Relaxed surfaces of BiCuS (P1)

Miller indices refer to the conventional cell with roughly a = 4.1 Å, b = 5.7 Å, c = 6.4 Å, alpha = 79.9°, beta = 89.9°, gamma = 81.0°. A slab's termination, or an adsorbate's site, needn't be the most stable one. Unless it was free, the lattice is the bulk crystal's, which may come from another functional.

A (010) slab (4 Bi, 4 Cu and 4 S atoms), relaxed in r2SCAN with the first 6 atoms held:
12
Lattice="4.0728 0 0 0.1032 6.3052 0 0 0 23.2013" pbc="T T F"
S 0.34 5.362 9.693
Cu 2.378 4.456 10.041
Cu 0.368 1.239 10.34
S 2.391 2.213 10.388
Bi 1.738 5.603 12.813
Bi 3.671 1.527 13.226
Bi 0.218 0.047 7.262
Bi 2.267 2.238 7.716
S 1.836 4.699 15.314
Cu 3.874 3.745 15.454
Cu 1.824 0.586 15.83
S 3.852 1.521 15.898

A (010) slab (4 Bi, 4 Cu and 4 S atoms), relaxed in r2SCAN with the first 6 atoms held:
12
Lattice="4.0728 0 0 0.1032 6.3052 0 0 0 23.2013" pbc="T T F"
Cu 1.824 0.586 6.121
S 3.852 1.521 6.053
Cu 3.874 3.745 6.497
S 1.836 4.699 6.637
Bi 3.671 1.527 8.726
Bi 1.738 5.603 9.138
Cu 0.313 1.495 11.643
S 2.335 2.446 11.798
Cu 2.338 4.708 11.975
S 0.3 5.625 12.305
Bi 2.239 2.377 14.424
Bi 0.194 0.169 14.776

A (010) slab (8 Bi, 8 Cu and 8 S atoms), relaxed in r2SCAN with the first 12 atoms held:
24
Lattice="-3.9696 6.3052 0 -4.176 -6.3052 0 0 0 23.2013" pbc="T T F"
S -4.397 -4.784 6.053
Cu -6.321 0.586 6.121
Cu -2.248 0.586 6.121
S -4.294 1.521 6.053
Cu -4.375 -2.56 6.497
Cu -4.272 3.745 6.497
S -6.412 -1.606 6.637
S -2.339 -1.606 6.637
Bi -4.577 -4.778 8.726
Bi -4.474 1.527 8.726
Bi -6.511 -0.702 9.138
Bi -2.438 -0.702 9.138
Cu -3.832 -4.863 11.639
Cu -3.729 1.444 11.641
S -5.781 2.402 11.78
S -1.708 2.401 11.782
Cu -5.886 -1.642 11.983
Cu -1.814 -1.641 11.982
S -3.851 -0.726 12.318
S -3.748 5.578 12.318
Bi -5.885 2.353 14.412
Bi -1.812 2.352 14.414
Bi -7.93 0.15 14.781
Bi -3.859 0.151 14.781
